Relaxed structures: In0.5625Al0.0625Ga0.375As/In0.5625Al0.3125Ga0.125P on InP(001)

Each layer is strained to the substrate's lattice, and an alloy is one quasirandom cell.

Bulk In0.5625Al0.3125Ga0.125P, strained in its (001) plane (5 Al, 2 Ga, 9 In and 16 P atoms), relaxed in r2SCAN+rVV10:
32
Lattice="8.3226 0 0 0 8.3226 0 0 0 10.9533" pbc="T T T"
In 4.215 0.022 0.716
In 8.263 0.023 0.712
Ga 4.213 4.145 0.714
In 8.268 4.142 0.708
P 2.189 4.148 1.97
P 2.077 0.006 2.082
P 6.13 4.163 2.167
P 6.239 0.002 2.279
In 2.117 2.114 3.474
Ga 6.203 2.115 3.488
In 2.12 6.203 3.479
Al 6.207 6.213 3.491
P 8.223 2.192 4.768
P 8.213 6.129 4.794
P 4.259 2.081 4.886
P 4.277 6.242 4.911
Al 4.211 0.016 6.148
In 8.267 0.016 6.134
Al 4.211 4.145 6.134
Al 8.27 4.144 6.122
P 2.079 4.156 7.29
P 2.189 0 7.408
P 6.241 4.059 7.437
P 6.124 0.101 7.558
In 2.118 2.117 8.84
In 2.122 6.201 8.835
In 6.211 6.204 8.845
Al 6.211 2.118 8.853
P 8.215 2.082 10.151
P 8.32 6.244 10.238
P 4.275 2.195 10.266
P 4.177 6.132 10.354

A superlattice of the two layers (8 Al, 24 As, 11 Ga, 29 In and 24 P atoms), relaxed in r2SCAN:
96
Lattice="8.3226 0 0 0 8.3226 0 0 0 34.1582" pbc="T T T"
In 8.252 0.014 0.738
Al 4.227 4.148 0.733
In 8.261 4.155 0.735
In 4.225 0.008 0.8
As 2.18 4.157 2.082
As 2.06 8.313 2.249
As 6.145 4.081 2.263
As 6.257 0.087 2.429
In 2.092 2.136 3.732
In 2.093 6.172 3.742
Ga 6.233 2.144 3.764
In 6.232 6.186 3.811
As 4.261 2.178 5.217
As 8.226 2.188 5.2
As 0.02 6.133 5.331
As 4.143 6.14 5.351
In 4.191 0.037 6.721
In 8.289 0.037 6.723
Ga 4.191 4.118 6.721
Ga 8.294 4.119 6.715
As 2.08 4.052 8.036
As 6.244 4.153 8.135
As 2.088 0.103 8.231
As 6.229 8.316 8.328
Ga 2.093 2.135 9.566
Ga 6.232 2.126 9.577
In 2.098 6.184 9.587
Ga 6.232 6.185 9.591
As 0.004 2.104 10.886
As 4.16 2.2 10.949
As 8.218 6.232 11.005
As 4.274 6.126 11.07
In 4.19 0.043 12.451
In 8.281 0.049 12.504
Al 4.194 4.121 12.486
In 8.291 4.124 12.518
As 2.191 4.157 13.892
As 6.132 4.041 13.994
As 2.098 8.321 13.995
As 6.209 0.123 14.098
In 2.12 2.113 15.517
Ga 6.195 2.119 15.52
In 2.131 6.204 15.514
In 6.204 6.211 15.464
As 8.213 2.103 16.907
As 4.266 2.175 17.039
As 8.306 6.23 16.979
As 4.194 6.151 17.109
In 4.218 0.017 18.534
In 8.253 0.022 18.495
Ga 4.219 4.149 18.514
In 8.262 4.148 18.521
P 2.191 4.152 19.763
P 2.066 0.004 19.873
P 6.127 4.165 19.971
P 6.245 0.002 20.082
In 2.116 2.112 21.26
Ga 6.203 2.114 21.282
In 2.119 6.206 21.269
Al 6.207 6.216 21.287
P 8.224 2.194 22.55
P 8.213 6.129 22.577
P 4.257 2.08 22.669
P 4.276 6.244 22.695
Al 4.21 0.017 23.921
In 8.266 0.017 23.907
Al 4.209 4.146 23.907
Al 8.269 4.145 23.894
P 2.077 4.156 25.052
P 2.188 0 25.172
P 6.241 4.059 25.2
P 6.122 0.102 25.323
In 2.116 2.118 26.594
Al 6.212 2.12 26.608
In 2.121 6.2 26.589
In 6.213 6.204 26.6
P 8.215 2.076 27.9
P 4.274 2.204 28.008
P 8.321 6.253 27.989
P 4.175 6.125 28.097
In 4.211 0.023 29.382
In 8.261 0.025 29.423
Ga 4.214 4.145 29.416
In 8.271 4.142 29.39
P 2.18 4.145 30.662
P 2.095 0.01 30.767
P 6.146 4.163 30.85
P 6.21 0.003 30.956
In 2.122 2.111 32.164
Ga 6.201 2.113 32.158
In 2.125 6.207 32.155
Al 6.205 6.217 32.16
P 8.214 2.093 33.426
P 8.21 6.235 33.436
P 4.272 2.167 33.564
P 4.286 6.15 33.576
